Relaxed surfaces of Fe7Co (Im-3m)

Miller indices refer to the conventional cell with roughly a = 5.7 Å. A slab's termination, or an adsorbate's site, needn't be the most stable one. Unless it was free, the lattice is the bulk crystal's, which may come from another functional.

A (110) slab (3 Co and 21 Fe atoms, net moment 59.6 μB), relaxed in RPBE with the first 12 atoms held:
24
Lattice="4.9819 0 0 -1.6606 4.697 0 0 0 24.3093" pbc="T T F"
Fe 2.491 0 5.812
Fe -0.83 2.349 5.812
Fe 1.661 2.349 5.827
Co 0 0 5.899
Fe 0.831 1.175 7.846
Fe 3.314 1.179 7.837
Fe 0.007 3.518 7.837
Fe 2.49 3.522 7.846
Fe 0 0 9.888
Fe 2.491 0 9.888
Fe -0.83 2.349 9.888
Co 1.661 2.349 9.888
Fe 0.832 1.177 11.917
Fe 3.323 1.173 11.921
Fe -0.002 3.524 11.921
Fe 2.489 3.52 11.917
Co 0 0 13.96
Fe 2.491 0 13.966
Fe -0.83 2.349 13.966
Fe 1.661 2.349 13.96
Fe 0.82 1.16 15.963
Fe 3.31 1.183 15.991
Fe 0.012 3.514 15.991
Fe 2.501 3.537 15.963

A (110) slab with H added as an adsorbate (9 Co, 63 Fe and 1 H atoms, net moment 177.7 μB), relaxed in RPBE with the first 36 atoms held:
73
Lattice="-6.6426 4.697 0 -1.6606 -9.394 0 0 0 24.3093" pbc="T T F"
Fe -4.142 -5.858 5.843
Fe -1.649 -5.879 5.816
Fe -7.483 -3.536 5.843
Fe -4.993 -3.515 5.816
Fe -2.501 -3.536 5.843
Fe -5.803 -1.161 5.843
Fe -3.31 -1.182 5.816
Fe -0.821 -1.161 5.843
Fe -6.654 1.182 5.816
Fe -4.161 1.161 5.843
Fe -1.672 1.182 5.816
Fe -4.971 3.515 5.816
Fe -2.491 -7.046 7.842
Fe -5.812 -4.697 7.842
Co -3.321 -4.697 7.844
Fe -0.83 -4.697 7.842
Fe -6.643 -2.349 7.846
Fe -4.152 -2.349 7.842
Fe -1.661 -2.349 7.846
Co -4.982 0 7.844
Fe -2.491 0 7.842
Co 0 0 7.844
Fe -5.812 2.349 7.842
Fe -3.321 2.349 7.846
Fe -4.152 -5.871 9.888
Fe -1.661 -5.871 9.888
Fe -7.473 -3.523 9.888
Fe -4.982 -3.523 9.888
Fe -2.491 -3.523 9.888
Fe -5.812 -1.174 9.888
Fe -3.321 -1.174 9.888
Fe -0.83 -1.174 9.888
Fe -6.643 1.174 9.888
Fe -4.152 1.174 9.888
Fe -1.661 1.174 9.888
Fe -4.982 3.523 9.888
Fe -2.49 -7.047 11.916
Fe -5.811 -4.7 11.916
Fe -3.319 -4.699 11.916
Co -6.64 -2.35 11.912
Fe -4.148 -2.349 11.916
Co -1.658 -2.35 11.912
Fe -7.471 -0.001 11.916
Fe -4.98 0 11.915
Fe -2.49 -0.003 11.92
Fe -5.809 2.349 11.92
Co -3.319 2.347 11.912
Fe -6.642 4.695 11.915
Fe -6.627 -5.874 13.972
Fe -4.146 -5.878 13.958
Fe -1.648 -5.88 13.964
Fe -7.469 -3.524 13.954
Fe -4.982 -3.523 13.957
Fe -2.483 -3.525 13.958
Fe -5.81 -1.178 13.954
Fe -3.314 -1.188 13.972
Fe -0.827 -1.179 13.957
Fe -6.643 1.177 13.968
Fe -4.147 1.173 13.957
Fe -1.663 1.174 13.968
Co -3.286 -4.722 15.9
Co -4.978 0.005 15.903
Co -0.004 -0.005 15.903
Fe -2.478 -7.056 15.986
Fe -4.976 -7.047 15.979
Fe -5.809 -4.696 16.005
Fe -6.635 -2.354 15.977
Fe -4.152 -2.352 16.005
Fe -1.657 -2.353 15.979
Fe -7.459 -0.009 15.986
Fe -2.49 -0.018 15.993
Fe -5.795 2.353 15.993
H -5.443 -3.196 16.98

A (110) slab with H added as an adsorbate (9 Co, 63 Fe and 1 H atoms, net moment 177.7 μB), relaxed in RPBE with the first 36 atoms held:
73
Lattice="-6.6426 4.697 0 -1.6606 -9.394 0 0 0 24.3093" pbc="T T F"
Fe -2.491 -7.046 5.812
Fe -5.812 -4.697 5.812
Fe -0.83 -4.697 5.812
Fe -6.643 -2.349 5.827
Fe -4.152 -2.349 5.812
Fe -1.661 -2.349 5.827
Fe -2.491 0 5.812
Fe -5.812 2.349 5.812
Fe -3.321 2.349 5.827
Co -3.321 -4.697 5.899
Co -4.982 0 5.899
Co 0 0 5.899
Fe -4.152 -5.872 7.846
Fe -1.654 -5.876 7.837
Fe -7.472 -3.522 7.846
Fe -4.989 -3.518 7.837
Fe -2.49 -3.522 7.846
Fe -5.813 -1.175 7.846
Fe -3.314 -1.179 7.837
Fe -0.831 -1.175 7.846
Fe -6.65 1.179 7.837
Fe -4.151 1.175 7.846
Fe -1.668 1.179 7.837
Fe -4.975 3.518 7.837
Fe -2.491 -7.046 9.888
Fe -5.812 -4.697 9.888
Fe -3.321 -4.697 9.888
Fe -0.83 -4.697 9.888
Co -6.643 -2.349 9.888
Fe -4.152 -2.349 9.888
Co -1.661 -2.349 9.888
Fe -4.982 0 9.888
Fe -2.491 0 9.888
Fe 0 0 9.888
Fe -5.812 2.349 9.888
Co -3.321 2.349 9.888
Fe -4.152 -5.874 11.912
Fe -1.662 -5.87 11.918
Fe -7.469 -3.521 11.914
Fe -4.978 -3.526 11.919
Fe -2.487 -3.519 11.915
Fe -5.814 -1.179 11.915
Fe -3.323 -1.174 11.918
Fe -0.831 -1.178 11.914
Fe -6.638 1.171 11.919
Fe -4.149 1.176 11.912
Fe -1.657 1.172 11.918
Fe -4.983 3.523 11.918
Fe -2.489 -7.046 13.96
Fe -5.809 -4.699 13.963
Co -3.318 -4.698 13.958
Fe -6.643 -2.357 13.964
Fe -4.148 -2.35 13.96
Fe -1.653 -2.345 13.964
Fe -7.47 -0.002 13.96
Co -4.98 -0.003 13.958
Fe -2.49 -0.002 13.96
Fe -5.81 2.346 13.963
Fe -3.318 2.346 13.958
Co -6.639 4.695 13.95
Fe -4.136 -5.861 15.956
Fe -1.645 -5.876 15.99
Fe -7.483 -3.539 15.978
Fe -4.99 -3.51 15.99
Fe -2.491 -3.536 15.956
Fe -5.799 -1.17 15.956
Fe -3.311 -1.188 15.99
Fe -0.819 -1.159 15.978
Fe -6.657 1.178 15.99
Fe -4.156 1.156 15.956
Fe -1.666 1.178 15.981
Fe -4.95 3.5 15.979
H -0.432 0.305 16.957

A (110) slab with H added as an adsorbate (9 Co, 63 Fe and 1 H atoms, net moment 177.8 μB), relaxed in RPBE with the first 36 atoms held:
73
Lattice="-6.6426 4.697 0 -1.6606 -9.394 0 0 0 24.3093" pbc="T T F"
Fe -4.142 -5.858 5.843
Fe -1.649 -5.879 5.816
Fe -7.483 -3.536 5.843
Fe -4.993 -3.515 5.816
Fe -2.501 -3.536 5.843
Fe -5.803 -1.161 5.843
Fe -3.31 -1.182 5.816
Fe -0.821 -1.161 5.843
Fe -6.654 1.182 5.816
Fe -4.161 1.161 5.843
Fe -1.672 1.182 5.816
Fe -4.971 3.515 5.816
Fe -2.491 -7.046 7.842
Fe -5.812 -4.697 7.842
Co -3.321 -4.697 7.844
Fe -0.83 -4.697 7.842
Fe -6.643 -2.349 7.846
Fe -4.152 -2.349 7.842
Fe -1.661 -2.349 7.846
Co -4.982 0 7.844
Fe -2.491 0 7.842
Co 0 0 7.844
Fe -5.812 2.349 7.842
Fe -3.321 2.349 7.846
Fe -4.152 -5.871 9.888
Fe -1.661 -5.871 9.888
Fe -7.473 -3.523 9.888
Fe -4.982 -3.523 9.888
Fe -2.491 -3.523 9.888
Fe -5.812 -1.174 9.888
Fe -3.321 -1.174 9.888
Fe -0.83 -1.174 9.888
Fe -6.643 1.174 9.888
Fe -4.152 1.174 9.888
Fe -1.661 1.174 9.888
Fe -4.982 3.523 9.888
Fe -2.49 -7.048 11.916
Fe -5.81 -4.698 11.917
Fe -3.319 -4.698 11.918
Co -6.64 -2.35 11.912
Fe -4.151 -2.35 11.917
Co -1.659 -2.35 11.912
Fe -7.47 0 11.916
Fe -4.98 -0.002 11.916
Fe -2.488 0 11.919
Fe -5.811 2.346 11.919
Co -3.32 2.347 11.912
Fe -6.64 4.696 11.916
Fe -3.319 -8.214 13.971
Fe -4.151 -5.874 13.957
Fe -1.65 -5.879 13.957
Fe -7.466 -3.525 13.958
Fe -4.981 -3.524 13.97
Fe -2.488 -3.522 13.957
Fe -5.808 -1.18 13.958
Fe -3.31 -1.181 13.965
Fe -0.826 -1.178 13.955
Fe -6.647 1.17 13.971
Fe -4.146 1.171 13.955
Fe -4.972 3.514 13.965
Co -3.318 -4.7 15.926
Co -4.978 -0.003 15.902
Co -6.638 4.694 15.902
Fe -2.483 -7.051 16
Fe -5.808 -4.708 15.986
Fe -6.623 -2.362 15.978
Fe -4.14 -2.349 15.986
Fe -1.653 -2.345 15.976
Fe -7.465 -0.005 16
Fe -2.481 0 15.993
Fe -5.81 2.339 15.993
Fe -3.322 2.34 15.976
H -2.172 -5.509 16.942

A (110) slab with O added as an adsorbate (9 Co, 63 Fe and 1 O atoms, net moment 177.5 μB), relaxed in RPBE with the first 36 atoms held:
73
Lattice="-6.6426 4.697 0 -1.6606 -9.394 0 0 0 24.3093" pbc="T T F"
Fe -2.491 -7.046 5.812
Fe -5.812 -4.697 5.812
Fe -0.83 -4.697 5.812
Fe -6.643 -2.349 5.827
Fe -4.152 -2.349 5.812
Fe -1.661 -2.349 5.827
Fe -2.491 0 5.812
Fe -5.812 2.349 5.812
Fe -3.321 2.349 5.827
Co -3.321 -4.697 5.899
Co -4.982 0 5.899
Co 0 0 5.899
Fe -4.152 -5.872 7.846
Fe -1.654 -5.876 7.837
Fe -7.472 -3.522 7.846
Fe -4.989 -3.518 7.837
Fe -2.49 -3.522 7.846
Fe -5.813 -1.175 7.846
Fe -3.314 -1.179 7.837
Fe -0.831 -1.175 7.846
Fe -6.65 1.179 7.837
Fe -4.151 1.175 7.846
Fe -1.668 1.179 7.837
Fe -4.975 3.518 7.837
Fe -2.491 -7.046 9.888
Fe -5.812 -4.697 9.888
Fe -3.321 -4.697 9.888
Fe -0.83 -4.697 9.888
Co -6.643 -2.349 9.888
Fe -4.152 -2.349 9.888
Co -1.661 -2.349 9.888
Fe -4.982 0 9.888
Fe -2.491 0 9.888
Fe 0 0 9.888
Fe -5.812 2.349 9.888
Co -3.321 2.349 9.888
Fe -6.647 -5.866 11.92
Fe -4.158 -5.871 11.915
Fe -1.665 -5.865 11.919
Fe -7.475 -3.518 11.916
Fe -4.983 -3.523 11.919
Fe -2.494 -3.52 11.914
Fe -5.819 -1.177 11.911
Fe -3.326 -1.168 11.919
Fe -0.834 -1.174 11.911
Fe -6.645 1.173 11.919
Fe -4.152 1.181 11.914
Fe -1.663 1.173 11.918
Fe -2.497 -7.041 13.95
Fe -1.666 -2.34 13.947
Co -4.991 0.003 13.948
Fe -4.987 -7.035 13.963
Fe -5.812 -4.695 13.966
Co -3.333 -4.697 13.963
Fe -0.84 -4.7 13.969
Fe -6.647 -2.344 13.957
Fe -4.16 -2.341 13.96
Fe -2.492 0.011 13.968
Co -0.01 0.003 13.959
Fe -5.821 2.355 13.959
Fe -2.511 -3.511 15.93
Fe -4.186 1.164 15.932
Fe -4.197 -5.824 16.036
Fe -1.664 -5.846 16.024
Fe -7.471 -3.54 15.952
Fe -5.014 -3.497 15.986
Fe -3.32 -1.166 15.977
Fe -0.85 -1.159 15.963
Fe -5.817 -1.139 15.962
Fe -6.67 1.185 15.979
Fe -1.699 1.18 16.022
Fe -4.998 3.533 15.982
O -2.897 -6.761 17.117

A (110) slab with O added as an adsorbate (9 Co, 63 Fe and 1 O atoms, net moment 177.5 μB), relaxed in RPBE with the first 36 atoms held:
73
Lattice="-6.6426 4.697 0 -1.6606 -9.394 0 0 0 24.3093" pbc="T T F"
Fe -2.491 -7.046 5.812
Fe -5.812 -4.697 5.812
Fe -0.83 -4.697 5.812
Fe -6.643 -2.349 5.827
Fe -4.152 -2.349 5.812
Fe -1.661 -2.349 5.827
Fe -2.491 0 5.812
Fe -5.812 2.349 5.812
Fe -3.321 2.349 5.827
Co -3.321 -4.697 5.899
Co -4.982 0 5.899
Co 0 0 5.899
Fe -4.152 -5.872 7.846
Fe -1.654 -5.876 7.837
Fe -7.472 -3.522 7.846
Fe -4.989 -3.518 7.837
Fe -2.49 -3.522 7.846
Fe -5.813 -1.175 7.846
Fe -3.314 -1.179 7.837
Fe -0.831 -1.175 7.846
Fe -6.65 1.179 7.837
Fe -4.151 1.175 7.846
Fe -1.668 1.179 7.837
Fe -4.975 3.518 7.837
Fe -2.491 -7.046 9.888
Fe -5.812 -4.697 9.888
Fe -3.321 -4.697 9.888
Fe -0.83 -4.697 9.888
Co -6.643 -2.349 9.888
Fe -4.152 -2.349 9.888
Co -1.661 -2.349 9.888
Fe -4.982 0 9.888
Fe -2.491 0 9.888
Fe 0 0 9.888
Fe -5.812 2.349 9.888
Co -3.321 2.349 9.888
Fe -4.158 -5.872 11.914
Fe -1.668 -5.869 11.918
Fe -7.474 -3.516 11.915
Fe -4.985 -3.525 11.917
Fe -2.493 -3.515 11.913
Fe -5.82 -1.175 11.913
Fe -3.326 -1.168 11.918
Fe -0.837 -1.175 11.915
Fe -6.642 1.178 11.917
Fe -4.152 1.18 11.914
Fe -1.663 1.176 11.92
Fe -4.989 3.527 11.92
Fe -0.838 -4.688 13.949
Fe -4.162 -2.344 13.949
Co -0.008 0.006 13.948
Fe -2.502 -7.044 13.966
Fe -5.821 -4.69 13.962
Co -3.332 -4.691 13.955
Fe -6.654 -2.35 13.963
Fe -1.663 -2.337 13.963
Co -4.991 0.008 13.955
Fe -2.497 0.01 13.966
Fe -5.821 2.354 13.962
Fe -3.324 2.35 13.963
Fe -2.508 -3.516 15.948
Fe -5.825 -1.161 15.948
Fe -4.169 -5.844 15.958
Fe -1.661 -5.846 15.959
Fe -7.48 -3.49 16.002
Fe -5.001 -3.489 15.989
Fe -3.345 -1.182 15.959
Fe -0.864 -1.179 16.002
Fe -6.681 1.181 15.989
Fe -4.183 1.182 15.958
Fe -4.969 3.514 15.981
Fe -1.718 1.214 16.056
O -0.395 0.28 17.1

A (110) slab with O added as an adsorbate (9 Co, 63 Fe and 1 O atoms, net moment 177.7 μB), relaxed in RPBE with the first 36 atoms held:
73
Lattice="-6.6426 4.697 0 -1.6606 -9.394 0 0 0 24.3093" pbc="T T F"
Fe -4.142 -5.858 5.843
Fe -1.649 -5.879 5.816
Fe -7.483 -3.536 5.843
Fe -4.993 -3.515 5.816
Fe -2.501 -3.536 5.843
Fe -5.803 -1.161 5.843
Fe -3.31 -1.182 5.816
Fe -0.821 -1.161 5.843
Fe -6.654 1.182 5.816
Fe -4.161 1.161 5.843
Fe -1.672 1.182 5.816
Fe -4.971 3.515 5.816
Fe -2.491 -7.046 7.842
Fe -5.812 -4.697 7.842
Co -3.321 -4.697 7.844
Fe -0.83 -4.697 7.842
Fe -6.643 -2.349 7.846
Fe -4.152 -2.349 7.842
Fe -1.661 -2.349 7.846
Co -4.982 0 7.844
Fe -2.491 0 7.842
Co 0 0 7.844
Fe -5.812 2.349 7.842
Fe -3.321 2.349 7.846
Fe -4.152 -5.871 9.888
Fe -1.661 -5.871 9.888
Fe -7.473 -3.523 9.888
Fe -4.982 -3.523 9.888
Fe -2.491 -3.523 9.888
Fe -5.812 -1.174 9.888
Fe -3.321 -1.174 9.888
Fe -0.83 -1.174 9.888
Fe -6.643 1.174 9.888
Fe -4.152 1.174 9.888
Fe -1.661 1.174 9.888
Fe -4.982 3.523 9.888
Co -4.978 -7.046 11.912
Fe -2.487 -7.047 11.918
Fe -8.299 -4.699 11.916
Fe -5.809 -4.701 11.92
Fe -3.317 -4.7 11.918
Co -6.64 -2.35 11.915
Co -1.659 -2.352 11.912
Fe -4.147 -2.35 11.92
Fe -7.47 -0.003 11.918
Fe -4.979 -0.003 11.916
Fe -2.49 -0.004 11.919
Fe -5.808 2.349 11.919
Fe -6.63 -5.873 13.973
Fe -4.15 -5.876 13.961
Fe -1.647 -5.881 13.968
Fe -7.468 -3.519 13.958
Fe -4.981 -3.524 13.959
Fe -2.486 -3.523 13.961
Fe -5.814 -1.18 13.958
Fe -3.315 -1.186 13.973
Fe -0.831 -1.178 13.952
Fe -6.646 1.179 13.96
Fe -4.149 1.176 13.952
Fe -1.666 1.176 13.96
Co -3.28 -4.727 15.908
Co -4.986 0.015 15.885
Co -0.015 -0.001 15.885
Fe -2.501 -7.049 15.983
Fe -5.841 -4.708 16.029
Fe -0.83 -4.686 15.983
Fe -6.684 -2.319 16.045
Fe -4.151 -2.317 16.029
Fe -1.663 -2.333 15.974
Fe -2.495 -0.006 15.984
Fe -3.336 2.346 15.974
Fe -5.808 2.354 15.984
O -5.402 -3.226 17.127

A (110) slab (9 Co and 63 Fe atoms, net moment 178 μB), relaxed in RPBE with the first 36 atoms held:
72
Lattice="-6.6426 4.697 0 -1.6606 -9.394 0 0 0 24.3093" pbc="T T F"
Fe -2.491 -7.046 5.812
Fe -5.812 -4.697 5.812
Fe -0.83 -4.697 5.812
Fe -6.643 -2.349 5.827
Fe -4.152 -2.349 5.812
Fe -1.661 -2.349 5.827
Fe -2.491 0 5.812
Fe -5.812 2.349 5.812
Fe -3.321 2.349 5.827
Co -3.321 -4.697 5.899
Co -4.982 0 5.899
Co 0 0 5.899
Fe -4.152 -5.872 7.846
Fe -1.654 -5.876 7.837
Fe -7.472 -3.522 7.846
Fe -4.989 -3.518 7.837
Fe -2.49 -3.522 7.846
Fe -5.813 -1.175 7.846
Fe -3.314 -1.179 7.837
Fe -0.831 -1.175 7.846
Fe -6.65 1.179 7.837
Fe -4.151 1.175 7.846
Fe -1.668 1.179 7.837
Fe -4.975 3.518 7.837
Fe -2.491 -7.046 9.888
Fe -5.812 -4.697 9.888
Fe -3.321 -4.697 9.888
Fe -0.83 -4.697 9.888
Co -6.643 -2.349 9.888
Fe -4.152 -2.349 9.888
Co -1.661 -2.349 9.888
Fe -4.982 0 9.888
Fe -2.491 0 9.888
Fe 0 0 9.888
Fe -5.812 2.349 9.888
Co -3.321 2.349 9.888
Fe -4.157 -5.872 11.913
Fe -1.666 -5.868 11.918
Fe -7.475 -3.518 11.913
Fe -4.983 -3.522 11.918
Fe -2.493 -3.518 11.913
Fe -5.817 -1.175 11.913
Fe -3.327 -1.17 11.917
Fe -0.835 -1.174 11.913
Fe -6.644 1.175 11.917
Fe -4.153 1.179 11.913
Fe -1.662 1.175 11.918
Fe -4.988 3.527 11.918
Fe -2.497 -7.041 13.961
Fe -5.819 -4.693 13.96
Co -3.328 -4.692 13.955
Fe -0.837 -4.693 13.96
Fe -6.649 -2.344 13.955
Fe -4.158 -2.344 13.96
Fe -1.667 -2.344 13.955
Co -4.988 0.004 13.955
Fe -2.498 0.005 13.96
Co -0.006 0.004 13.955
Fe -5.819 2.352 13.96
Fe -3.328 2.353 13.955
Fe -4.15 -5.851 15.957
Fe -1.657 -5.872 15.986
Fe -7.492 -3.531 15.956
Fe -5.003 -3.509 15.984
Fe -2.51 -3.529 15.955
Fe -5.81 -1.154 15.956
Fe -3.317 -1.175 15.984
Fe -0.828 -1.155 15.956
Fe -6.665 1.187 15.984
Fe -4.172 1.166 15.955
Fe -1.682 1.186 15.987
Fe -4.979 3.521 15.984

A (110) slab with O added as an adsorbate (2 Co, 14 Fe and 1 O atoms, net moment 39.9 μB), relaxed in RPBE with the first 8 atoms held:
17
Lattice="4.9819 0 0 -1.6606 4.697 0 0 0 20.2416" pbc="T T F"
Fe 2.491 0 5.828
Fe -0.83 2.349 5.828
Fe 1.661 2.349 5.839
Co 0 0 5.91
Fe 0.83 1.174 7.854
Fe 3.321 1.174 7.854
Fe 0 3.523 7.854
Fe 2.491 3.523 7.854
Fe 0 0 9.888
Fe 2.491 0 9.919
Fe -0.83 2.348 9.919
Co 1.661 2.348 9.882
Fe 0.773 1.093 11.903
Fe 2.549 3.605 11.903
Fe 3.282 1.202 11.974
Fe 0.04 3.495 11.974
O 1.661 2.349 12.965

A (110) slab with O added as an adsorbate (2 Co, 14 Fe and 1 O atoms, net moment 39.9 μB), relaxed in RPBE with the first 8 atoms held:
17
Lattice="4.9819 0 0 -1.6606 4.697 0 0 0 20.2416" pbc="T T F"
Fe 2.491 0 5.828
Fe -0.83 2.349 5.828
Fe 1.661 2.349 5.839
Co 0 0 5.91
Fe 0.83 1.174 7.854
Fe 3.321 1.174 7.854
Fe 0 3.523 7.854
Fe 2.491 3.523 7.854
Fe 0 0 9.918
Fe 2.491 0 9.893
Fe -0.83 2.349 9.879
Co 1.661 2.349 9.923
Fe 3.273 1.102 11.925
Fe 0.048 3.595 11.925
Fe 0.799 1.204 11.953
Fe 2.522 3.493 11.953
O -0.83 2.349 12.995

A (110) slab with O added as an adsorbate (2 Co, 14 Fe and 1 O atoms, net moment 39.8 μB), relaxed in RPBE with the first 8 atoms held:
17
Lattice="4.9819 0 0 -1.6606 4.697 0 0 0 20.2416" pbc="T T F"
Fe 2.491 0 5.828
Fe -0.83 2.349 5.828
Fe 1.661 2.349 5.839
Co 0 0 5.91
Fe 0.83 1.174 7.854
Fe 3.321 1.174 7.854
Fe 0 3.523 7.854
Fe 2.491 3.523 7.854
Fe 0.005 0.011 9.898
Fe 2.491 0.003 9.889
Fe -0.821 2.345 9.92
Co 1.65 2.343 9.901
Fe 2.497 3.509 11.829
Fe 0.756 1.232 11.964
Fe 3.291 1.194 11.959
Fe -0.036 3.548 11.96
O 2.036 0.319 13.057

A (110) slab (2 Co and 14 Fe atoms, net moment 40.4 μB), relaxed in RPBE with the first 8 atoms held:
16
Lattice="4.9819 0 0 -1.6606 4.697 0 0 0 20.2416" pbc="T T F"
Fe 2.491 0 5.828
Fe -0.83 2.349 5.828
Fe 1.661 2.349 5.839
Co 0 0 5.91
Fe 0.83 1.174 7.854
Fe 3.321 1.174 7.854
Fe 0 3.523 7.854
Fe 2.491 3.523 7.854
Fe 2.488 0.002 9.909
Fe 4.979 0.003 9.907
Co 1.657 2.349 9.908
Fe 4.148 2.351 9.909
Fe 0.832 1.189 11.909
Fe 3.327 1.172 11.933
Fe -0.018 3.533 11.933
Fe 2.477 3.515 11.904

A (110) slab with CO added as an adsorbate (1 C, 2 Co, 14 Fe and 1 O atoms, net moment 38.8 μB), relaxed in RPBE with the first 8 atoms held:
18
Lattice="4.9819 0 0 -1.6606 4.697 0 0 0 20.2416" pbc="T T F"
Fe 2.491 0 5.828
Fe -0.83 2.349 5.828
Fe 1.661 2.349 5.839
Co 0 0 5.91
Fe 0.83 1.174 7.854
Fe 3.321 1.174 7.854
Fe 0 3.523 7.854
Fe 2.491 3.523 7.854
Fe -0.828 2.344 9.891
Co 1.658 2.35 9.921
Fe -1.655 4.693 9.916
Fe 0.835 4.697 9.891
Fe 3.328 1.169 11.87
Fe -0.008 3.528 11.887
Fe 0.834 1.177 11.953
Fe 2.489 3.518 11.953
C 0.043 3.484 13.667
O 0.067 3.463 14.837

A (110) slab with CO added as an adsorbate (1 C, 2 Co, 14 Fe and 1 O atoms, net moment 38.9 μB), relaxed in RPBE with the first 8 atoms held:
18
Lattice="4.9819 0 0 -1.6606 4.697 0 0 0 20.2416" pbc="T T F"
Fe 3.332 1.167 5.831
Fe -0.011 3.53 5.831
Fe 0.839 1.186 5.856
Fe 2.482 3.511 5.856
Fe 0 0 7.854
Fe 2.491 0 7.854
Fe -0.83 2.349 7.854
Co 1.661 2.349 7.854
Fe 0.827 1.168 9.896
Fe 3.315 1.18 9.913
Fe 0.008 3.518 9.914
Fe 2.496 3.529 9.896
Co 0.002 0.001 11.817
Fe 1.663 2.349 11.877
Fe 2.493 0 11.971
Fe -0.828 2.349 11.971
C 1.676 2.349 13.661
O 1.684 2.349 14.832

A (110) slab with CO added as an adsorbate (1 C, 2 Co, 14 Fe and 1 O atoms, net moment 38.9 μB), relaxed in RPBE with the first 8 atoms held:
18
Lattice="4.9819 0 0 -1.6606 4.697 0 0 0 20.2416" pbc="T T F"
Fe 3.332 1.167 5.831
Fe -0.011 3.53 5.831
Fe 0.839 1.186 5.856
Fe 2.482 3.511 5.856
Fe 0 0 7.854
Fe 2.491 0 7.854
Fe -0.83 2.349 7.854
Co 1.661 2.349 7.854
Fe 0.826 1.178 9.914
Fe 3.311 1.175 9.893
Fe 0.006 3.521 9.891
Fe 2.492 3.517 9.915
Fe 2.489 0.001 11.876
Fe -0.831 2.35 11.895
Co 3.318 4.694 11.855
Fe 1.658 2.348 11.993
C -0.775 2.357 13.686
O -0.74 2.363 14.855

A (110) slab (3 Co and 21 Fe atoms, net moment 62.3 μB), relaxed in r2SCAN with the first 12 atoms held:
24
Lattice="4.9309 0 0 -1.6436 4.6489 0 0 0 24.2053" pbc="T T F"
Fe 3.267 1.176 5.789
Fe 0.02 3.473 5.789
Fe 0.801 1.133 5.855
Fe 2.486 3.516 5.855
Co 0 0 7.832
Fe 2.465 0 7.817
Fe -0.822 2.324 7.817
Fe 1.644 2.324 7.827
Fe 0.822 1.162 9.846
Fe 3.287 1.162 9.846
Fe 0 3.487 9.846
Fe 2.465 3.487 9.846
Fe 0 0 11.857
Fe 2.465 0 11.862
Fe -0.822 2.324 11.862
Co 1.644 2.324 11.854
Fe 0.823 1.164 13.874
Fe 3.28 1.167 13.89
Fe 0.007 3.482 13.89
Fe 2.465 3.485 13.874
Co 0 0 15.807
Fe 2.465 0 15.906
Fe -0.822 2.324 15.906
Fe 1.644 2.324 15.879

A (110) slab with H added as an adsorbate (9 Co, 63 Fe and 1 H atoms, net moment 187 μB), relaxed in r2SCAN with the first 36 atoms held:
73
Lattice="-6.5746 4.6489 0 -1.6436 -9.2979 0 0 0 24.2053" pbc="T T F"
Fe -2.465 -6.973 5.798
Fe -5.753 -4.649 5.798
Fe -0.822 -4.649 5.798
Fe -6.575 -2.324 5.824
Fe -4.109 -2.324 5.798
Fe -1.644 -2.324 5.824
Fe -2.465 0 5.798
Fe -5.753 2.324 5.798
Fe -3.287 2.324 5.824
Co -3.287 -4.649 5.897
Co -4.931 0 5.897
Co 0 0 5.897
Fe -4.11 -5.812 7.83
Fe -1.637 -5.816 7.816
Fe -7.396 -3.486 7.83
Fe -4.938 -3.482 7.816
Fe -2.465 -3.486 7.83
Fe -5.754 -1.163 7.83
Fe -3.28 -1.167 7.816
Fe -0.823 -1.163 7.83
Fe -6.582 1.167 7.816
Fe -4.108 1.163 7.83
Fe -1.651 1.167 7.816
Fe -4.924 3.482 7.816
Fe -2.465 -6.973 9.846
Fe -5.753 -4.649 9.846
Fe -3.287 -4.649 9.846
Fe -0.822 -4.649 9.846
Co -6.575 -2.324 9.846
Fe -4.109 -2.324 9.846
Co -1.644 -2.324 9.846
Fe -4.931 0 9.846
Fe -2.465 0 9.846
Fe 0 0 9.846
Fe -5.753 2.324 9.846
Co -3.287 2.324 9.846
Fe -4.111 -5.815 11.852
Fe -1.645 -5.809 11.861
Fe -7.393 -3.484 11.856
Fe -4.926 -3.49 11.863
Fe -2.46 -3.481 11.856
Fe -5.756 -1.17 11.856
Fe -3.29 -1.161 11.861
Fe -0.823 -1.167 11.856
Fe -6.57 1.159 11.863
Fe -4.106 1.166 11.852
Fe -1.641 1.161 11.862
Fe -4.93 3.486 11.862
Fe -2.464 -6.973 13.885
Fe -5.751 -4.651 13.89
Co -3.284 -4.65 13.871
Fe -6.575 -2.332 13.884
Fe -4.106 -2.327 13.887
Fe -1.637 -2.322 13.884
Fe -7.393 -0.002 13.887
Co -4.929 -0.003 13.871
Fe -2.465 -0.001 13.885
Fe -5.75 2.324 13.89
Fe -3.284 2.322 13.878
Co -6.571 4.646 13.866
Fe -4.081 -5.787 15.848
Fe -2.479 -3.518 15.847
Fe -5.728 -1.139 15.847
Fe -4.122 1.128 15.848
Fe -1.616 -5.822 15.915
Fe -7.412 -3.51 15.873
Fe -4.948 -3.471 15.913
Fe -3.267 -1.185 15.915
Fe -0.805 -1.139 15.873
Fe -6.595 1.173 15.913
Fe -1.649 1.166 15.904
Fe -4.893 3.46 15.906
H -0.388 0.274 16.878
